Relaxed structures from a DFT study of CH3 adsorbed on Mo(110) precovered with 7.1 CH3 per nm²

They can include metastable forms and reference structures, such as a clean host or a free molecule. Learned potentials proposed many of the starting structures, and made any amorphous part.

A slab (C9H27Mo64), relaxed in rev-vdW-DF2 with the first 32 atoms held:
100
Lattice="10.9074 0 0 -3.6358 10.2836 0 0 0 22.5" pbc="T T F"
Mo 0 0 6
Mo 2.727 0 6
Mo 5.454 0 6
Mo 8.181 0 6
Mo -0.909 2.571 6
Mo 1.818 2.571 6
Mo 4.545 2.571 6
Mo 7.272 2.571 6
Mo -1.818 5.142 6
Mo 0.909 5.142 6
Mo 3.636 5.142 6
Mo 6.363 5.142 6
Mo -2.727 7.713 6
Mo 0 7.713 6
Mo 2.727 7.713 6
Mo 5.454 7.713 6
Mo 0.909 1.285 8.226
Mo 3.636 1.285 8.226
Mo 6.363 1.285 8.226
Mo 9.089 1.285 8.226
Mo 0 3.856 8.226
Mo 2.727 3.856 8.226
Mo 5.454 3.856 8.226
Mo 8.181 3.856 8.226
Mo -0.909 6.427 8.226
Mo 1.818 6.427 8.226
Mo 4.545 6.427 8.226
Mo 7.272 6.427 8.226
Mo -1.818 8.998 8.226
Mo 0.909 8.998 8.226
Mo 3.636 8.998 8.226
Mo 6.363 8.998 8.226
Mo 1.825 2.576 10.447
Mo 0.899 5.142 10.447
Mo 6.374 5.141 10.446
Mo 8.154 7.726 10.437
Mo -0.002 0.017 10.468
Mo 8.169 0.005 10.466
Mo 4.567 2.552 10.467
Mo 7.267 2.562 10.453
Mo 9.989 2.55 10.46
Mo 3.641 5.165 10.452
Mo 9.062 5.156 10.468
Mo 0.008 7.711 10.472
Mo 2.713 7.716 10.482
Mo 5.485 7.71 10.457
Mo -0.911 10.279 10.486
Mo 1.843 10.265 10.454
Mo -0.921 6.47 12.539
Mo 3.618 1.281 12.559
Mo 9.091 1.355 12.629
Mo 2.701 3.773 12.598
Mo 5.42 3.799 12.589
Mo 0.021 3.938 12.595
Mo 8.208 3.927 12.603
Mo 4.516 6.33 12.607
Mo 6.356 8.935 12.618
Mo -1.776 9.027 12.617
Mo 3.653 8.993 12.551
Mo 1.86 6.388 12.74
Mo 0.823 1.341 12.752
Mo 6.367 1.316 12.766
Mo 7.241 6.437 12.794
Mo 0.88 9.03 12.788
C 2.562 2.173 14.383
C 0.143 5.574 14.354
C 2.678 9.707 14.428
C 10.335 1.365 14.642
C 5.827 2.602 14.624
C 7.814 5.141 14.635
C 3.236 6.272 14.627
H 9.205 1.242 14.72
H 2.646 3.236 14.746
H 5.372 3.642 14.69
H 8.334 4.133 14.713
H 0.021 4.515 14.726
H 4.364 6.314 14.706
C 6.727 7.819 14.659
H 6.186 8.81 14.744
H -1.633 9.132 14.728
C -0.504 9.072 14.664
H 1.626 1.794 14.842
H -0.702 6.135 14.81
H 3.571 9.119 14.775
H 6.452 0.425 14.886
H 3.372 1.633 14.91
H 1.042 5.955 14.873
H 1.806 9.258 14.945
H 10.713 0.507 15.224
H 5.129 2.015 15.238
H -0.39 2.288 15.217
H 6.774 2.688 15.178
H 6.875 5.016 15.192
H 3.007 5.345 15.178
H 8.468 5.786 15.236
H 2.902 7.126 15.238
H 6.065 7.149 15.227
H 7.656 7.937 15.239
H -0.244 8.169 15.242
H -0.204 9.949 15.257

A slab (C9H27Mo64), relaxed in rev-vdW-DF2 with the first 32 atoms held:
100
Lattice="10.9074 0 0 -3.6358 10.2836 0 0 0 22.5" pbc="T T F"
Mo 0 0 6
Mo 2.727 0 6
Mo 5.454 0 6
Mo 8.181 0 6
Mo -0.909 2.571 6
Mo 1.818 2.571 6
Mo 4.545 2.571 6
Mo 7.272 2.571 6
Mo -1.818 5.142 6
Mo 0.909 5.142 6
Mo 3.636 5.142 6
Mo 6.363 5.142 6
Mo -2.727 7.713 6
Mo 0 7.713 6
Mo 2.727 7.713 6
Mo 5.454 7.713 6
Mo 0.909 1.285 8.226
Mo 3.636 1.285 8.226
Mo 6.363 1.285 8.226
Mo 9.089 1.285 8.226
Mo 0 3.856 8.226
Mo 2.727 3.856 8.226
Mo 5.454 3.856 8.226
Mo 8.181 3.856 8.226
Mo -0.909 6.427 8.226
Mo 1.818 6.427 8.226
Mo 4.545 6.427 8.226
Mo 7.272 6.427 8.226
Mo -1.818 8.998 8.226
Mo 0.909 8.998 8.226
Mo 3.636 8.998 8.226
Mo 6.363 8.998 8.226
Mo 5.451 0.009 10.447
Mo 1.797 2.591 10.437
Mo 3.641 5.132 10.447
Mo 4.543 10.275 10.448
Mo 0.004 0.003 10.486
Mo 4.522 2.593 10.468
Mo 7.288 2.587 10.46
Mo 9.982 2.567 10.467
Mo 0.922 5.113 10.457
Mo 6.369 5.149 10.454
Mo 9.081 5.152 10.466
Mo -2.701 7.696 10.454
Mo -0.008 7.724 10.481
Mo 2.707 7.701 10.452
Mo 5.479 7.699 10.467
Mo -0.904 10.277 10.472
Mo 3.592 1.284 12.539
Mo 0.896 1.237 12.617
Mo 6.292 1.24 12.595
Mo 5.396 3.807 12.604
Mo 8.116 3.832 12.628
Mo 0.056 3.884 12.617
Mo -0.899 6.414 12.551
Mo 1.899 6.488 12.607
Mo 4.587 6.479 12.59
Mo 6.361 9.017 12.56
Mo 3.706 9.051 12.598
Mo 0.961 8.972 12.74
Mo 9.009 1.349 12.751
Mo 2.707 3.883 12.796
Mo 7.244 6.414 12.765
Mo -1.857 9.016 12.787
C 4.79 0.579 14.354
C -1.895 7.093 14.429
C 5.169 9.716 14.385
C 8.521 2.657 14.642
C 4.118 3.772 14.636
C 5.852 6.494 14.624
C 1.531 7.714 14.626
C 1.279 0.022 14.664
H 5.748 1.048 14.724
H 0.849 1.068 14.728
H 5.241 3.617 14.713
H 8.259 3.763 14.719
C 1.231 3.914 14.66
H 0.117 4.096 14.743
H 1.875 6.639 14.706
H 4.72 6.58 14.691
H 4.193 9.282 14.744
H 8.848 0.441 14.845
H 3.981 1.189 14.811
H -1.042 6.449 14.775
H 8.115 6.628 14.887
H -1.763 8.065 14.947
H 5.944 9.132 14.915
H 1.096 9.888 14.873
H 2.217 0.077 15.241
H 7.711 2.176 15.215
H 9.455 2.588 15.224
H 3.727 2.94 15.236
H 1.427 3 15.242
H 3.924 4.698 15.194
H 1.643 4.762 15.225
H 6.083 5.572 15.178
H 6.176 7.347 15.237
H 0.615 7.738 15.239
H 2.327 8.245 15.176
H -3.085 9.732 15.257

A slab (C9H27Mo64), relaxed in rev-vdW-DF2 with the first 32 atoms held:
100
Lattice="10.9074 0 0 -3.6358 10.2836 0 0 0 22.5" pbc="T T F"
Mo 0 0 6
Mo 2.727 0 6
Mo 5.454 0 6
Mo 8.181 0 6
Mo -0.909 2.571 6
Mo 1.818 2.571 6
Mo 4.545 2.571 6
Mo 7.272 2.571 6
Mo -1.818 5.142 6
Mo 0.909 5.142 6
Mo 3.636 5.142 6
Mo 6.363 5.142 6
Mo -2.727 7.713 6
Mo 0 7.713 6
Mo 2.727 7.713 6
Mo 5.454 7.713 6
Mo 0.909 1.285 8.226
Mo 3.636 1.285 8.226
Mo 6.363 1.285 8.226
Mo 9.089 1.285 8.226
Mo 0 3.856 8.226
Mo 2.727 3.856 8.226
Mo 5.454 3.856 8.226
Mo 8.181 3.856 8.226
Mo -0.909 6.427 8.226
Mo 1.818 6.427 8.226
Mo 4.545 6.427 8.226
Mo 7.272 6.427 8.226
Mo -1.818 8.998 8.226
Mo 0.909 8.998 8.226
Mo 3.636 8.998 8.226
Mo 6.363 8.998 8.226
Mo 2.71 0.026 10.441
Mo 4.553 2.576 10.447
Mo -1.802 5.144 10.448
Mo 6.371 5.159 10.45
Mo 5.453 0.005 10.467
Mo 10.886 0.003 10.463
Mo 1.802 2.551 10.456
Mo 7.296 2.55 10.467
Mo 9.995 2.564 10.457
Mo 3.615 5.146 10.459
Mo 0.887 5.152 10.483
Mo -2.694 7.712 10.453
Mo 0.005 7.724 10.474
Mo 2.731 7.7 10.491
Mo 5.439 7.705 10.481
Mo 4.564 10.265 10.45
Mo 0.91 1.341 12.619
Mo 6.346 1.253 12.564
Mo 5.437 3.758 12.596
Mo 8.148 3.798 12.589
Mo 0.037 3.935 12.615
Mo 2.742 3.946 12.581
Mo 7.243 6.331 12.607
Mo -1.842 8.926 12.619
Mo 6.377 8.981 12.552
Mo 0.889 9.066 12.557
Mo 4.63 6.365 12.739
Mo 1.882 6.509 12.693
Mo 3.68 9.035 12.706
Mo 3.552 1.307 12.752
Mo 9.088 1.333 12.771
Mo -0.944 6.423 12.774
C 5.29 2.119 14.387
C 1.934 8.375 14.428
C 5.422 9.731 14.435
C 2.894 5.362 14.47
C 2.147 1.331 14.635
C 8.541 2.611 14.629
H 3.004 4.243 14.634
C -0.376 5.141 14.635
C 5.987 6.264 14.634
H 1.015 1.222 14.704
H 8.075 3.648 14.685
H 0.158 4.144 14.735
H 7.109 6.354 14.721
C -1.482 7.81 14.653
H -2.057 8.781 14.741
H 1.158 9.132 14.737
H 9.269 0.471 14.822
H 4.342 1.77 14.843
H 5.435 3.164 14.778
H 6.314 9.133 14.772
H 6.078 1.51 14.883
H 3.811 5.769 14.93
H 2.88 8.772 14.859
H 1.708 7.475 15.019
H 4.578 9.364 15.048
H 2.51 0.464 15.213
H 7.842 2.019 15.236
H 2.333 2.247 15.22
H 9.481 2.71 15.193
H -1.319 5.016 15.185
H 5.784 5.326 15.178
H 2.082 5.625 15.163
H 0.259 5.814 15.226
H -2.121 7.12 15.22
H 5.613 7.107 15.239
H -0.559 7.955 15.232

A slab (C9H27Mo64), relaxed in rev-vdW-DF2 with the first 32 atoms held:
100
Lattice="10.9074 0 0 -3.6358 10.2836 0 0 0 22.5" pbc="T T F"
Mo 0 0 6
Mo 2.727 0 6
Mo 5.454 0 6
Mo 8.181 0 6
Mo -0.909 2.571 6
Mo 1.818 2.571 6
Mo 4.545 2.571 6
Mo 7.272 2.571 6
Mo -1.818 5.142 6
Mo 0.909 5.142 6
Mo 3.636 5.142 6
Mo 6.363 5.142 6
Mo -2.727 7.713 6
Mo 0 7.713 6
Mo 2.727 7.713 6
Mo 5.454 7.713 6
Mo 0.909 1.285 8.226
Mo 3.636 1.285 8.226
Mo 6.363 1.285 8.226
Mo 9.089 1.285 8.226
Mo 0 3.856 8.226
Mo 2.727 3.856 8.226
Mo 5.454 3.856 8.226
Mo 8.181 3.856 8.226
Mo -0.909 6.427 8.226
Mo 1.818 6.427 8.226
Mo 4.545 6.427 8.226
Mo 7.272 6.427 8.226
Mo -1.818 8.998 8.226
Mo 0.909 8.998 8.226
Mo 3.636 8.998 8.226
Mo 6.363 8.998 8.226
Mo -0.912 2.58 10.447
Mo 1.816 2.562 10.448
Mo 6.342 5.162 10.437
Mo -2.722 7.702 10.447
Mo 8.173 0.012 10.481
Mo 4.548 2.574 10.486
Mo 7.276 2.564 10.472
Mo 3.619 5.137 10.467
Mo 0.925 5.158 10.459
Mo 9.067 5.163 10.469
Mo 0.006 7.72 10.453
Mo 2.719 7.722 10.466
Mo 5.467 7.684 10.457
Mo -0.884 10.27 10.467
Mo 1.844 10.267 10.454
Mo 7.252 10.271 10.452
Mo 8.137 3.854 12.54
Mo 0.979 1.337 12.598
Mo 3.635 1.304 12.559
Mo -0.07 3.81 12.595
Mo 5.441 3.807 12.618
Mo -0.966 6.378 12.604
Mo 1.753 6.403 12.629
Mo 4.601 6.454 12.617
Mo -1.775 9.049 12.59
Mo 3.646 8.984 12.551
Mo 6.445 9.058 12.607
Mo 9.141 1.259 12.739
Mo 6.323 1.303 12.788
Mo 2.647 3.919 12.751
Mo 7.252 6.454 12.795
Mo 0.882 8.985 12.766
C 2.442 2.002 14.384
C 9.335 3.149 14.355
C 2.651 9.666 14.43
C 9.713 0 14.626
C 2.159 5.228 14.641
C -2.244 6.343 14.635
C -0.51 9.063 14.625
H 1.466 1.569 14.745
C 5.821 2.595 14.664
H -0.614 3.618 14.725
H 5.386 3.638 14.729
H -1.119 6.191 14.713
H 1.898 6.334 14.718
C 5.778 6.479 14.66
H 4.663 6.657 14.744
H -1.641 9.149 14.692
H 6.419 9.208 14.706
H 2.487 3.011 14.844
H 8.526 3.758 14.812
H 3.504 9.021 14.776
H 6.422 0.355 14.944
H 3.218 1.417 14.913
H 9.277 2.174 14.873
H 1.754 9.204 14.89
H 8.797 0.026 15.239
H 10.509 0.53 15.176
H 6.758 2.653 15.242
H 1.349 4.747 15.215
H 3.093 5.157 15.223
H 8.275 5.51 15.236
H 5.977 5.565 15.24
H -2.44 7.269 15.194
H 6.187 7.327 15.227
H -0.278 8.14 15.178
H -0.186 9.915 15.239
H 5.095 2.017 15.256

A slab (C9H27Mo64), relaxed in rev-vdW-DF2 with the first 32 atoms held:
100
Lattice="10.9074 0 0 -3.6358 10.2836 0 0 0 22.5" pbc="T T F"
Mo 0 0 6
Mo 2.727 0 6
Mo 5.454 0 6
Mo 8.181 0 6
Mo -0.909 2.571 6
Mo 1.818 2.571 6
Mo 4.545 2.571 6
Mo 7.272 2.571 6
Mo -1.818 5.142 6
Mo 0.909 5.142 6
Mo 3.636 5.142 6
Mo 6.363 5.142 6
Mo -2.727 7.713 6
Mo 0 7.713 6
Mo 2.727 7.713 6
Mo 5.454 7.713 6
Mo 0.909 1.285 8.226
Mo 3.636 1.285 8.226
Mo 6.363 1.285 8.226
Mo 9.089 1.285 8.226
Mo 0 3.856 8.226
Mo 2.727 3.856 8.226
Mo 5.454 3.856 8.226
Mo 8.181 3.856 8.226
Mo -0.909 6.427 8.226
Mo 1.818 6.427 8.226
Mo 4.545 6.427 8.226
Mo 7.272 6.427 8.226
Mo -1.818 8.998 8.226
Mo 0.909 8.998 8.226
Mo 3.636 8.998 8.226
Mo 6.363 8.998 8.226
Mo 0.907 5.133 10.448
Mo -1.821 5.151 10.447
Mo 5.433 7.733 10.437
Mo -3.631 10.273 10.447
Mo 2.733 0.007 10.454
Mo 5.446 0.009 10.466
Mo 1.843 2.557 10.467
Mo 4.571 2.554 10.454
Mo 7.264 2.582 10.481
Mo 9.979 2.558 10.452
Mo 3.639 5.145 10.487
Mo 6.367 5.135 10.472
Mo 0.017 7.729 10.46
Mo 2.71 7.708 10.467
Mo 8.158 7.734 10.469
Mo 4.558 10.254 10.457
Mo 7.229 6.425 12.54
Mo 0.952 1.336 12.59
Mo 6.373 1.271 12.551
Mo 9.171 1.345 12.607
Mo 0.07 3.907 12.597
Mo 2.726 3.874 12.56
Mo -0.978 6.381 12.594
Mo 4.532 6.378 12.617
Mo -1.875 8.949 12.604
Mo 0.844 8.973 12.629
Mo 3.692 9.025 12.617
Mo 8.232 3.83 12.739
Mo 3.61 1.271 12.765
Mo 5.415 3.874 12.788
Mo 1.739 6.489 12.751
Mo 6.342 9.024 12.796
C 5.38 1.955 14.43
C 1.532 4.569 14.386
C 8.43 5.722 14.355
C 2.219 1.347 14.624
C 8.803 2.572 14.626
C 1.25 7.795 14.641
C 7.753 8.914 14.636
H 1.087 1.43 14.692
H 9.137 1.494 14.707
H 0.556 4.135 14.744
C 4.913 5.166 14.664
H -1.519 6.194 14.722
H 4.475 6.209 14.729
H -2.031 8.761 14.714
H 0.99 8.902 14.719
C 4.867 9.049 14.66
H 3.752 9.228 14.743
H 6.233 1.31 14.777
H 1.576 5.577 14.847
H 7.621 6.33 14.814
H 4.483 1.494 14.892
H 5.516 2.929 14.942
H 2.308 3.983 14.915
H 8.377 4.748 14.875
H 2.453 0.424 15.176
H 2.541 2.199 15.24
H 7.886 2.603 15.239
H 9.602 3.098 15.176
H 5.85 5.226 15.242
H 0.44 7.314 15.215
H 2.185 7.724 15.223
H 5.065 8.135 15.24
H 7.363 8.082 15.236
H -3.35 9.84 15.194
H 5.277 9.898 15.227
H 4.188 4.587 15.256

A slab (C8H24Mo64), relaxed in rev-vdW-DF2 with the first 32 atoms held:
96
Lattice="10.9074 0 0 -3.6358 10.2836 0 0 0 22.5" pbc="T T F"
Mo 0 0 6
Mo 2.727 0 6
Mo 5.454 0 6
Mo 8.181 0 6
Mo -0.909 2.571 6
Mo 1.818 2.571 6
Mo 4.545 2.571 6
Mo 7.272 2.571 6
Mo -1.818 5.142 6
Mo 0.909 5.142 6
Mo 3.636 5.142 6
Mo 6.363 5.142 6
Mo -2.727 7.713 6
Mo 0 7.713 6
Mo 2.727 7.713 6
Mo 5.454 7.713 6
Mo 0.909 1.285 8.226
Mo 3.636 1.285 8.226
Mo 6.363 1.285 8.226
Mo 9.089 1.285 8.226
Mo 0 3.856 8.226
Mo 2.727 3.856 8.226
Mo 5.454 3.856 8.226
Mo 8.181 3.856 8.226
Mo -0.909 6.427 8.226
Mo 1.818 6.427 8.226
Mo 4.545 6.427 8.226
Mo 7.272 6.427 8.226
Mo -1.818 8.998 8.226
Mo 0.909 8.998 8.226
Mo 3.636 8.998 8.226
Mo 6.363 8.998 8.226
Mo 1.803 2.589 10.438
Mo 2.717 7.706 10.421
Mo 1.824 10.274 10.447
Mo 4.55 10.274 10.441
Mo 0.002 0.004 10.487
Mo 2.719 0.005 10.474
Mo 4.534 2.578 10.464
Mo 7.294 2.579 10.456
Mo 9.987 2.564 10.457
Mo 0.915 5.132 10.455
Mo 3.628 5.13 10.473
Mo 6.365 5.15 10.455
Mo 9.083 5.154 10.469
Mo -2.707 7.696 10.462
Mo -0.008 7.718 10.475
Mo 5.471 7.699 10.475
Mo 6.31 1.239 12.583
Mo 0.908 1.282 12.64
Mo 3.611 1.273 12.56
Mo 5.414 3.794 12.609
Mo 8.114 3.842 12.622
Mo 0.077 3.884 12.591
Mo 1.83 6.43 12.636
Mo -0.942 6.469 12.577
Mo 4.562 6.479 12.605
Mo 0.982 8.999 12.615
Mo 3.698 9.019 12.615
Mo 6.36 9.027 12.572
Mo 9.015 1.342 12.745
Mo 2.759 3.885 12.743
Mo 7.226 6.405 12.76
Mo -1.883 9.047 12.773
C 4.826 0.398 14.332
C 1.376 4.796 14.404
C 5.146 9.703 14.397
C -1.905 7.128 14.473
C 8.576 2.677 14.63
C 4.16 3.658 14.62
H 0.29 4.5 14.6
C 5.83 6.46 14.627
C 1.297 0.099 14.662
H 5.819 0.805 14.688
H 1.039 1.204 14.745
H 5.26 3.404 14.717
H 8.323 3.786 14.701
H 1.386 5.909 14.662
H 4.698 6.515 14.711
H 4.156 9.261 14.728
H 1.191 9.604 14.688
H 8.804 0.434 14.845
H -1.026 6.566 14.876
H 8.114 6.636 14.918
H -1.85 8.128 14.946
H 4.082 0.897 14.981
H 5.9 9.125 14.963
H 3.676 2.817 15.138
H 2.236 0.023 15.234
H 7.779 2.207 15.231
H 9.53 2.614 15.184
H 4.013 4.561 15.228
H 6.093 5.535 15.165
H 6.144 7.314 15.243
H -3.134 9.897 15.247
H 1.906 4.343 15.255
